Relaxed surfaces of Ca2Pd4As3 (P-62m)

Miller indices refer to the conventional cell with roughly a = 13.8 Å, c = 4.2 Å. A slab's termination, or an adsorbate's site, needn't be the most stable one. Unless it was free, the lattice is the bulk crystal's, which may come from another functional.

A (10-10) slab (12 As, 8 Ca and 16 Pd atoms), relaxed in r2SCAN:
36
Lattice="4.1969 0 0 0 13.5711 0 0 0 26.3641" pbc="T T F"
As 2.098 7.674 7.546
Ca 0 9.781 7.89
Pd 2.098 5.253 8.018
Pd 0 6.909 8.731
As 0 4.181 8.799
Pd 2.098 2.824 9.221
As 2.098 11.293 9.453
Ca 0 13.554 9.57
Pd 2.098 8.67 9.888
Pd 0 10.594 10.872
Ca 2.098 5.536 10.985
Pd 0 2.994 11.062
As 0 7.986 11.083
As 2.098 1.371 11.175
Pd 2.098 12.371 11.762
Ca 0 0.783 13.182
Pd 2.098 3.089 13.182
As 0 4.408 13.182
Pd 0 6.801 13.182
Ca 2.098 9.289 13.182
As 0 11.501 13.182
Pd 2.098 12.371 14.603
As 2.098 1.371 15.189
Pd 0 2.994 15.302
As 0 7.986 15.281
Ca 2.098 5.536 15.379
Pd 0 10.594 15.492
Pd 2.098 8.67 16.476
Ca 0 13.554 16.794
As 2.098 11.293 16.911
Pd 2.098 2.824 17.143
As 0 4.181 17.565
Pd 0 6.909 17.633
Pd 2.098 5.253 18.347
Ca 0 9.781 18.474
As 2.098 7.674 18.818

A (11-20) slab (24 As, 16 Ca and 32 Pd atoms), relaxed in r2SCAN with the first 36 atoms held:
72
Lattice="4.1969 0 0 0 23.5058 0 0 0 30.2896" pbc="T T F"
As 0 11.753 12.039
As 0 0 12.418
As 0 4.127 12.403
As 2.098 8.148 12.357
As 2.098 15.358 12.357
As 0 19.378 12.403
Pd 0 9.482 12.99
Pd 0 14.024 12.99
Pd 2.098 0 13.737
Ca 0 6.579 13.818
Ca 0 16.927 13.818
Pd 0 2.168 13.894
Pd 0 21.337 13.894
Pd 2.098 4.222 14.132
Pd 2.098 19.284 14.132
Ca 2.098 11.753 14.296
Pd 2.098 8.533 14.946
Pd 2.098 14.972 14.946
As 2.098 2.05 15.365
As 2.098 21.456 15.365
As 0 9.676 15.606
As 0 13.83 15.606
As 2.098 6.099 15.907
As 2.098 17.407 15.907
Ca 0 0 15.994
Pd 0 7.313 16.746
Pd 0 16.192 16.746
Ca 0 3.918 16.805
Pd 0 11.753 16.805
Ca 0 19.588 16.805
Pd 2.098 1.45 17.878
Pd 2.098 22.056 17.878
Ca 2.098 9.58 18.06
Ca 2.098 13.926 18.06
Pd 2.098 6.081 18.406
Pd 2.098 17.425 18.406
Ca 2.098 0 7.88
As 0 2.058 8.629
Pd 2.098 3.307 8.641
Pd 2.098 20.199 8.641
As 0 21.447 8.629
As 2.098 5.767 9.188
As 2.098 17.739 9.188
Pd 0 4.602 9.887
Pd 0 18.904 9.887
Pd 0 0 10.002
Ca 0 7.695 10.265
Ca 0 15.811 10.265
Ca 2.098 2.195 11.303
Ca 2.098 21.311 11.303
Pd 2.098 10.407 11.438
Pd 2.098 13.099 11.438
Pd 2.098 5.551 11.652
Pd 2.098 17.955 11.652
As 0 0 18.86
As 0 7.605 19.199
As 0 11.753 19.232
As 0 15.901 19.199
As 2.098 3.632 19.261
As 2.098 19.874 19.261
Pd 0 2.401 19.453
Pd 0 21.104 19.453
Pd 2.098 11.753 20.547
Pd 2.098 7.753 20.598
Pd 2.098 15.753 20.598
Ca 0 5.185 20.675
Pd 0 9.635 20.742
Pd 0 13.871 20.742
Ca 0 18.321 20.675
As 2.098 9.69 22.157
As 2.098 13.816 22.157
Ca 0 11.753 22.859

A (21-30) slab (36 As, 24 Ca and 48 Pd atoms), relaxed in r2SCAN with the first 40 atoms held:
108
Lattice="4.1969 0 0 0 35.9058 0 0 0 28.2637" pbc="T T F"
Ca 0 1.129 11.734
Ca 0 5.129 11.79
As 0 17.327 11.869
Ca 2.098 10.926 11.952
Ca 2.098 25.173 12.287
Pd 2.098 28.457 12.318
As 0 13.277 12.665
Ca 0 20.002 12.796
As 2.098 31.03 12.801
Pd 2.098 7.556 12.953
As 0 27.46 13.181
Pd 2.098 2.909 13.31
Ca 0 33.341 13.271
As 0 9.221 13.429
Pd 2.098 17.747 13.549
Pd 2.098 22.134 13.535
Pd 0 15.685 13.704
Pd 2.098 0.061 13.858
Pd 0 29.995 13.854
Pd 2.098 13.526 13.96
As 0 23.38 13.966
As 2.098 5.264 14.145
As 0 1.664 14.514
Pd 0 11.426 14.523
Pd 0 25.647 14.751
As 2.098 19.925 14.938
Pd 0 4.074 15.018
Pd 2.098 9.455 15.145
As 2.098 15.846 15.171
Ca 0 7.081 15.282
Pd 2.098 31.519 15.251
Pd 0 21.276 15.532
As 2.098 34.09 15.507
Ca 2.098 28.018 15.573
As 2.098 11.821 15.946
Pd 0 35.519 15.876
Ca 0 13.953 16.176
Ca 0 17.953 16.232
As 0 30.15 16.311
Ca 2.098 23.75 16.394
Ca 2.098 34.089 7.844
Ca 2.098 12.528 8.157
As 0 0.331 8.333
Pd 2.098 15.886 8.343
Ca 0 7.032 8.392
As 2.098 18.411 8.399
As 0 14.631 8.531
As 0 32.226 8.473
Pd 2.098 30.876 8.766
Ca 0 20.529 9.055
As 0 10.584 9.241
Pd 2.098 9.352 9.318
Pd 0 17.399 9.298
Pd 2.098 0.918 9.393
Pd 0 2.814 9.405
Pd 2.098 5.059 9.421
Pd 2.098 25.997 9.389
Pd 2.098 23.282 9.709
As 2.098 28.463 9.67
As 0 24.72 9.788
Pd 0 34.283 10.079
Pd 0 12.855 10.28
As 2.098 7.179 10.493
Pd 0 27.322 10.605
As 2.098 3.035 10.717
Ca 0 30.346 10.772
Pd 2.098 18.565 10.86
Pd 2.098 32.585 10.948
Pd 0 8.495 11.044
Ca 2.098 15.221 11.145
As 2.098 21.236 11.065
As 2.098 34.969 11.44
Pd 0 22.784 11.482
Pd 2.098 5.242 16.65
Ca 2.098 2.115 16.788
As 0 26.081 17.124
As 2.098 7.97 17.224
Ca 0 32.814 17.237
Pd 2.098 20.223 17.389
Pd 2.098 15.713 17.713
As 0 4.525 17.757
Ca 0 10.301 17.773
As 0 21.973 17.88
Pd 2.098 30.537 17.957
Pd 0 28.46 18.12
Pd 2.098 34.973 18.116
Pd 0 7.119 18.292
Pd 2.098 12.918 18.327
As 0 0.273 18.378
Pd 2.098 26.316 18.463
As 2.098 18.073 18.722
As 0 14.435 18.981
Pd 0 24.273 18.986
Pd 0 2.576 19.082
Pd 0 16.905 19.129
Pd 2.098 22.363 19.192
As 2.098 32.731 19.605
Pd 2.098 8.56 19.652
As 2.098 28.644 19.706
Pd 0 34.018 19.708
Ca 2.098 5.374 19.846
Ca 0 19.874 19.795
As 2.098 11.014 20.033
Pd 0 12.232 20.059
Ca 0 30.748 20.227
As 2.098 24.552 20.366
As 0 7.566 20.67
Ca 0 26.717 20.686

A (0001) slab (36 As, 24 Ca and 48 Pd atoms), relaxed in r2SCAN with the first 36 atoms held:
108
Lattice="13.5711 0 0 -6.7856 11.7529 0 0 0 25.5122" pbc="T T F"
Pd 0 0 11.707
As 2.399 0 11.707
Ca 5.974 0 11.707
As 8.805 0 11.707
As -1.199 2.077 11.707
Pd 3.874 2.168 11.707
Pd 9.756 2.271 11.707
Ca 6.786 3.918 11.707
As 2.383 4.127 11.707
Pd -0.059 4.439 11.707
Ca -2.987 5.174 11.707
Ca 3.798 6.579 11.707
Pd 6.726 7.313 11.707
As -4.403 7.625 11.707
Ca 0 7.835 11.707
Pd 2.97 9.482 11.707
Pd -2.911 9.584 11.707
As 5.586 9.676 11.707
Pd 3.718 0 13.805
Ca 11.061 0 13.805
Pd 7.859 1.45 13.805
As 5.346 2.05 13.805
Ca 1.255 2.173 13.805
Pd -1.859 3.22 13.805
As 9.123 3.605 13.805
Pd 4.112 4.222 13.805
As -0.898 5.654 13.805
Pd 1.6 5.672 13.805
As 5.888 6.099 13.805
Pd 8.386 6.081 13.805
Pd -2.674 7.531 13.805
As 2.338 8.148 13.805
Pd 4.927 8.533 13.805
Ca -5.531 9.58 13.805
As -1.44 9.703 13.805
Pd 1.073 10.303 13.805
As 2.452 0 7.29
Ca 5.593 0 7.275
As -1.226 2.123 7.29
Ca -2.797 4.844 7.275
Ca 3.989 6.909 7.275
As 5.56 9.63 7.29
As 8.5 0 7.352
As 2.536 4.392 7.352
As -4.25 7.361 7.352
Pd 0 0 7.611
Pd 9.899 2.007 7.776
Pd 3.575 2.176 7.776
Ca 6.786 3.918 7.814
Pd 0.098 4.184 7.776
Pd 6.883 7.569 7.776
Ca 0 7.835 7.814
Pd -3.211 9.576 7.776
Pd 3.113 9.746 7.776
Pd 7.668 1.461 9.364
Pd 4.216 4.382 9.364
Pd 1.686 5.842 9.364
Pd 8.472 5.911 9.364
Pd -2.569 7.371 9.364
Pd 0.883 10.292 9.364
Pd 3.668 0 9.59
Ca 11.131 0 9.574
Ca 1.22 2.113 9.574
As 5.243 2.08 9.596
Pd -1.834 3.176 9.59
As 9.148 3.5 9.596
As -0.82 5.581 9.596
As 5.966 6.172 9.596
As 2.362 8.252 9.596
Pd 4.952 8.577 9.59
Ca -5.566 9.64 9.574
As -1.542 9.672 9.596
Ca 5.878 0 15.849
As 8.715 0 15.823
As 2.428 4.206 15.823
Ca -2.939 5.09 15.849
Ca 3.847 6.663 15.849
As -4.357 7.547 15.823
Ca 6.786 3.918 15.939
Ca 0 7.835 15.939
As 2.387 0 15.981
As -1.194 2.068 15.981
Pd 3.804 2.135 15.962
Pd 9.82 2.227 15.962
Pd -0.054 4.362 15.962
Pd 6.732 7.391 15.962
Pd 3.035 9.526 15.962
Pd -2.981 9.618 15.962
As 5.592 9.685 15.981
Pd 0 0 16.424
Pd 7.682 1.544 17.649
Pd 4.281 4.328 17.649
Pd 1.608 5.872 17.649
Pd 8.393 5.881 17.649
Pd -2.504 7.425 17.649
Pd 0.897 10.209 17.649
Pd 3.924 0 17.903
Ca 10.812 0 17.867
Ca 1.38 2.39 17.867
Pd -1.962 3.399 17.903
Pd 4.823 8.354 17.903
Ca -5.406 9.363 17.867
As 5.276 2.091 18.111
As 9.122 3.524 18.111
As -0.827 5.615 18.111
As 5.958 6.138 18.111
As 2.336 8.229 18.111
As -1.509 9.662 18.111

A (20-21) slab (36 As, 24 Ca and 48 Pd atoms), relaxed in r2SCAN with the first 46 atoms held:
108
Lattice="13.5711 0 0 6.7856 14.4425 0 0 0 27.0108" pbc="T T F"
Pd 9.756 3.03 11.41
Pd 3.874 3.114 11.35
Pd 8.386 13.485 11.679
As 19.459 13.5 11.669
Pd 3.718 6.098 11.798
Ca 11.061 6.098 11.798
As 12.673 13.138 11.927
Pd 15.172 13.153 11.917
Pd 17.445 9.082 12.245
Pd 9.756 9.166 12.186
As 12.372 9.008 12.298
Ca 6.786 1.69 12.367
As 2.383 1.519 12.489
Pd 7.859 4.918 12.64
Pd 13.512 1.266 12.67
Pd 17.683 11.973 12.759
As 5.346 4.43 12.989
Ca 10.584 0.668 13.097
Ca 14.826 4.329 13.061
As 9.123 11.47 13.118
Pd 11.712 11.157 13.342
Ca 5.974 7.317 13.505
As 8.805 7.317 13.505
Pd 13.571 7.317 13.505
As 15.97 7.317 13.505
Pd 11.712 3.478 13.669
As 9.123 3.164 13.893
Ca 14.826 10.306 13.95
Ca 10.584 13.967 13.914
As 5.346 10.205 14.022
Pd 4.112 2.662 14.252
Pd 13.512 13.369 14.341
Pd 7.859 9.717 14.37
As 15.954 13.115 14.522
Ca 6.786 12.945 14.644
As 12.372 5.627 14.713
Pd 9.756 5.469 14.825
Pd 3.874 5.553 14.766
Pd 1.6 1.482 15.094
As 12.673 1.497 15.084
Ca 11.061 8.537 15.213
Pd 17.289 8.537 15.213
As 5.888 1.135 15.342
Pd 8.386 1.149 15.332
Pd 9.756 11.605 15.601
Pd 17.445 11.521 15.66
As 16.3 8.98 7.532
Pd 13.909 8.394 8.034
Pd 3.572 3.285 8.502
As 12.774 10.61 8.511
As 12.287 6.563 8.696
Ca 10.916 3.726 8.751
Pd 15.159 10.728 8.855
Pd 3.361 7.001 8.987
Pd 9.887 6.683 9.192
Ca 13.631 13.678 9.176
As 5.292 1.868 9.424
Ca 17.511 12.714 9.543
Pd 7.668 2.494 9.641
Pd 17.522 9.615 9.578
Ca 5.701 4.974 9.716
Ca 1.286 1.884 9.849
Pd 11.642 8.792 9.817
As 9.118 8.969 9.78
As 2.456 4.877 9.92
Pd 13.593 4.941 9.971
As 8.553 4.86 10.135
As 9.207 0.671 10.258
Ca 10.417 11.726 10.345
Pd 11.688 1.088 10.433
As 5.286 7.784 10.528
Ca 14.746 7.874 10.667
Pd 4.161 0.279 10.977
Pd 7.784 7.254 10.964
Pd 13.352 10.932 11.003
As 15.963 10.826 11.173
As 12.442 3.252 11.276
Ca 6.792 10.424 11.326
Ca 6.791 4.221 15.673
As 2.403 3.808 15.835
As 12.377 11.356 15.761
Pd 13.372 3.697 15.999
Pd 7.786 7.422 16.047
Pd 17.736 14.345 16.023
Ca 14.76 6.76 16.3
As 5.284 6.879 16.489
Pd 11.654 13.583 16.507
Ca 10.421 2.907 16.652
As 9.169 13.988 16.659
Pd 13.632 9.597 16.876
As 8.552 9.798 16.874
As 16.063 9.812 17.049
Ca 14.823 12.615 17.126
As 9.137 5.726 17.229
Pd 11.661 5.829 17.185
Ca 5.631 9.704 17.342
Pd 7.658 12.165 17.3
Pd 3.973 5.025 17.428
Ca 3.934 1.91 17.477
As 18.857 12.743 17.521
Ca 13.61 0.93 17.836
Pd 9.917 7.97 17.805
Pd 16.883 7.634 18
Pd 15.183 3.908 18.15
As 12.324 8.041 18.216
As 12.799 4.033 18.497
Pd 13.951 6.253 18.937
As 2.768 5.655 19.474

A (11-21) slab (36 As, 24 Ca and 48 Pd atoms), relaxed in r2SCAN with the first 44 atoms held:
108
Lattice="14.2052 0 0 -5.2427 13.2024 0 0 0 26.2976" pbc="T T F"
Ca 12.428 1.251 11.079
Ca -3.424 12.012 11.079
Pd 9.368 2.973 11.261
Pd -0.694 9.804 11.261
As 3.532 1.504 11.573
As 0.094 3.837 11.573
As 6.967 3.845 11.649
As 1.002 7.894 11.649
Ca 6.109 8.998 11.777
Pd 1.24 1.827 12.204
Pd 11.8 4.362 12.173
Ca 8.963 6.227 12.204
Ca 2.48 10.628 12.204
Pd -0.301 12.577 12.173
Pd 7.807 11.5 12.375
Pd 9.368 0.391 12.582
Pd -3.094 8.851 12.582
Ca 3.059 4.506 12.668
Pd 5.412 2.239 13.011
Pd 0.084 5.856 13.011
As 8.725 9.203 13.231
As 5.333 11.505 13.231
As 4.756 7.007 13.266
As 0.094 0.139 13.466
As 6.967 0.196 13.516
As 10.892 2.468 13.457
As -2.389 6.547 13.516
As -1.726 11.034 13.457
Pd 6.181 5.062 13.766
Pd 2.423 7.613 13.766
Pd 11.8 0.318 14.242
Ca 8.188 2.849 14.202
Ca -0.374 8.661 14.202
Pd -4.059 11.085 14.242
Ca 3.059 0.636 14.649
Ca -0.538 3.078 14.649
Pd 7.028 7.771 14.553
Pd 4.629 9.4 14.553
Pd 10.608 4.799 14.83
Pd 0.546 11.63 14.83
As 4.772 3.33 15.142
As 1.334 5.664 15.142
As 8.207 5.671 15.218
As 2.242 9.721 15.218
As 12.908 1.948 7.799
As -2.954 12.716 7.799
Ca 9.55 10.172 7.87
Ca 5.929 12.63 7.87
Ca 4.952 7.295 8.169
Pd 0.019 0.028 8.485
Pd 10.718 2.452 8.812
Pd -1.677 10.866 8.812
Pd 6.642 9.783 8.948
Ca 7.895 4.573 8.991
Ca 1.336 9.025 8.991
Ca 1.753 2.583 9.161
As 7.488 7.43 9.425
As 4.142 9.702 9.425
Pd 3.935 0.302 9.505
Pd -1.172 3.769 9.505
As 3.552 5.232 9.454
Pd 9.904 6.961 9.459
Pd 2.814 11.774 9.459
As 9.489 0.675 9.939
As 10.696 4.681 9.906
As -2.875 9.068 9.939
As 7.893 11.627 9.909
As 0.403 11.669 9.906
Pd 4.781 3.34 10.433
Pd 1.339 5.676 10.433
Ca 6.754 1.138 10.543
Ca -1.435 6.697 10.543
Pd 8.94 9.322 10.683
Pd 5.364 11.749 10.683
Pd 5.779 5.949 10.868
Pd 3.397 7.566 10.868
Ca 7.322 10.786 15.284
Pd 6.112 1.278 15.705
Pd 2.454 3.615 15.719
Pd -1.068 6.152 15.705
Ca 10.226 8.104 15.698
Ca 3.758 12.495 15.698
Pd 0.027 0.04 15.977
Pd 10.588 2.253 16.173
Ca 4.299 6.333 16.15
Pd -1.814 10.672 16.173
Pd 6.754 4.021 16.451
Pd 1.244 7.761 16.451
As 11.802 0.182 16.822
As -4.187 11.036 16.822
As 5.961 8.781 16.929
As 11.963 4.294 16.994
As -0.425 12.703 16.994
As 1.35 1.989 17.139
As 8.219 1.982 17.082
As -1.191 8.37 17.082
Pd 7.576 6.862 17.235
Pd 3.581 9.574 17.235
Pd 13.127 2.164 17.378
Pd -2.834 12.999 17.378
Pd 8.339 9.485 17.766
Pd 5.737 11.25 17.766
Pd 11.533 6.589 17.869
Pd 1.867 13.15 17.869
Ca 9.249 4.482 18.127
Ca 0.753 10.25 18.127
As 9.454 7.489 18.691
As 3.471 11.551 18.691
